Relaxed structures: P-3m1 Ta2C(0001) on Fm-3m Co2MnSi(111)

7 cells of Ta2C(0001) on 4 of Co2MnSi(111), with [41-50] along [10-1]; the film is strained by −4.0% and −4.0% in the plane and +2.9% along its normal. The learned potential PET-MAD placed the film on the substrate, for up to three pairs of terminations. DFT then relaxed up to 6 Å on each side of the interface, with the rest of the substrate held and the rest of the film rigid, and the same atoms of each slab alone.

The strained slab of P-3m1 Ta2C(0001) alone (21 C and 42 Ta atoms), relaxed in r2SCAN+rVV10:
63
Lattice="7.8814 0 0 -3.9407 6.8255 0 0 0 25.92" pbc="T T F"
Ta 0.002 0.006 6.638
Ta 2.817 0.981 6.638
Ta 5.631 1.956 6.638
Ta 0.565 2.931 6.638
Ta 3.38 3.906 6.638
Ta -1.687 4.881 6.638
Ta 1.128 5.856 6.638
C 4.507 0.655 7.906
C -0.56 1.63 7.906
C 2.255 2.605 7.906
C 5.07 3.58 7.906
C 0.003 4.556 7.906
C 2.818 5.531 7.906
C -2.249 6.506 7.906
Ta 6.196 0.33 9.184
Ta 1.13 1.305 9.184
Ta 3.945 2.28 9.184
Ta -1.122 3.255 9.184
Ta 1.693 4.23 9.184
Ta 4.508 5.205 9.184
Ta -0.559 6.18 9.184
Ta 0.003 0.003 11.66
Ta 2.818 0.978 11.66
Ta 5.632 1.953 11.66
Ta 0.566 2.928 11.66
Ta 3.381 3.903 11.66
Ta -1.686 4.878 11.66
Ta 1.129 5.853 11.66
C 4.507 0.654 12.96
C -0.56 1.629 12.96
C 2.255 2.604 12.96
C 5.07 3.579 12.96
C 0.003 4.554 12.96
C 2.818 5.529 12.96
C -2.249 6.504 12.96
Ta 6.197 0.329 14.259
Ta 1.13 1.304 14.259
Ta 3.945 2.279 14.259
Ta -1.122 3.254 14.259
Ta 1.693 4.229 14.259
Ta 4.508 5.205 14.259
Ta -0.559 6.18 14.259
Ta 0.001 0.006 16.724
Ta 2.815 0.981 16.724
Ta 5.63 1.956 16.724
Ta 0.564 2.931 16.724
Ta 3.378 3.906 16.724
Ta -1.688 4.881 16.724
Ta 1.126 5.856 16.724
C 4.504 0.656 18.035
C -0.563 1.631 18.035
C 2.252 2.607 18.035
C 5.067 3.582 18.035
C 0 4.557 18.035
C 2.815 5.532 18.035
C -2.251 6.507 18.035
Ta 6.193 0.33 19.341
Ta 1.127 1.306 19.341
Ta 3.941 2.281 19.341
Ta -1.125 3.256 19.341
Ta 1.69 4.231 19.341
Ta 4.504 5.206 19.341
Ta -0.562 6.181 19.341

The interface (21 C, 32 Co, 16 Mn, 16 Si and 42 Ta atoms), relaxed in r2SCAN+rVV10:
127
Lattice="7.8814 0 0 -3.9407 6.8255 0 0 0 40.32" pbc="T T F"
Si 1.97 1.138 6.806
Si 5.911 1.138 6.806
Si 0 4.55 6.806
Si 3.941 4.55 6.806
Co 0 2.275 7.61
Co 3.941 2.275 7.61
Co -1.97 5.688 7.61
Co 1.97 5.688 7.61
Mn 0 0 8.415
Mn 3.941 0 8.415
Mn -1.97 3.413 8.415
Mn 1.97 3.413 8.415
Co 1.97 1.138 9.219
Co 5.911 1.138 9.219
Co 0 4.55 9.219
Co 3.941 4.55 9.219
Si 0 2.275 10.023
Si 3.941 2.275 10.023
Si -1.97 5.688 10.023
Si 1.97 5.688 10.023
Co 0 0 10.828
Co 3.941 0 10.828
Co -1.97 3.413 10.828
Co 1.97 3.413 10.828
Mn 1.97 1.138 11.632
Mn 5.911 1.138 11.632
Mn 0 4.55 11.632
Mn 3.941 4.55 11.632
Co 0 2.275 12.437
Co 3.941 2.275 12.437
Co -1.97 5.688 12.437
Co 1.97 5.688 12.437
Si 0 0 13.241
Si 3.941 0 13.241
Si -1.97 3.413 13.241
Si 1.97 3.413 13.241
Co 1.972 1.141 14.047
Co 5.908 1.137 14.047
Co 3.942 4.548 14.047
Co 0 4.55 14.038
Mn -0.001 2.284 14.854
Mn 3.941 2.275 14.873
Mn -1.962 5.683 14.855
Mn 1.963 5.683 14.855
Co 0 0 15.601
Co 3.94 0.005 15.677
Co 1.975 3.411 15.677
Co 5.907 3.409 15.677
Si 1.977 1.136 16.413
Si 5.908 1.145 16.413
Si 3.935 4.545 16.415
Si 0 4.551 16.394
Co -0.005 2.31 17.257
Co 3.939 2.276 17.311
Co -1.938 5.672 17.258
Co 1.942 5.668 17.257
Mn 0.002 -0.001 17.934
Mn 3.866 0.03 18.176
Mn 5.922 3.33 18.177
Mn 2.031 3.465 18.174
Co 5.987 0.944 18.703
Co 1.767 1.173 18.704
Co -0.005 4.55 18.687
Co 4.07 4.71 18.707
Ta 0.536 2.895 20.532
Ta -1.705 4.894 20.536
Ta 1.15 5.835 20.534
Ta 3.934 6.817 20.621
Ta 2.854 0.962 20.72
Ta 5.603 1.982 20.719
Ta 3.345 3.852 20.715
C -0.575 1.618 21.924
C -0.006 4.541 21.877
C 2.811 5.51 21.924
C -2.254 6.496 21.925
C 4.527 0.629 21.976
C 2.22 2.571 21.974
C 5.056 3.597 21.976
Ta 6.195 0.306 23.218
Ta 1.108 1.288 23.218
Ta -1.118 3.25 23.209
Ta 1.668 4.223 23.209
Ta 4.501 5.202 23.217
Ta -0.568 6.15 23.21
Ta 3.935 2.266 23.28
Ta 2.807 0.967 25.692
Ta 5.622 1.942 25.692
Ta 0.555 2.917 25.692
Ta 3.37 3.892 25.692
Ta -1.697 4.867 25.692
Ta 1.118 5.842 25.692
Ta 3.933 6.817 25.692
C 4.496 0.643 26.992
C -0.571 1.618 26.992
C 2.244 2.593 26.992
C 5.059 3.568 26.992
C -0.008 4.543 26.992
C 2.807 5.518 26.992
C -2.259 6.493 26.992
Ta 6.186 0.318 28.291
Ta 1.119 1.293 28.291
Ta 3.934 2.268 28.291
Ta -1.133 3.243 28.291
Ta 1.682 4.218 28.291
Ta 4.497 5.193 28.291
Ta -0.569 6.168 28.291
Ta 2.805 0.97 30.756
Ta 5.62 1.945 30.756
Ta 0.553 2.92 30.756
Ta 3.368 3.895 30.756
Ta -1.699 4.87 30.756
Ta 1.116 5.845 30.756
Ta 3.931 6.82 30.756
C 4.494 0.645 32.067
C -0.573 1.62 32.067
C 2.242 2.595 32.067
C 5.056 3.571 32.067
C -0.01 4.545 32.067
C 2.805 5.521 32.067
C -2.262 6.496 32.067
Ta 6.183 0.319 33.373
Ta 1.116 1.294 33.373
Ta 3.931 2.269 33.373
Ta -1.136 3.244 33.373
Ta 1.679 4.22 33.373
Ta 4.494 5.195 33.373
Ta -0.573 6.17 33.373
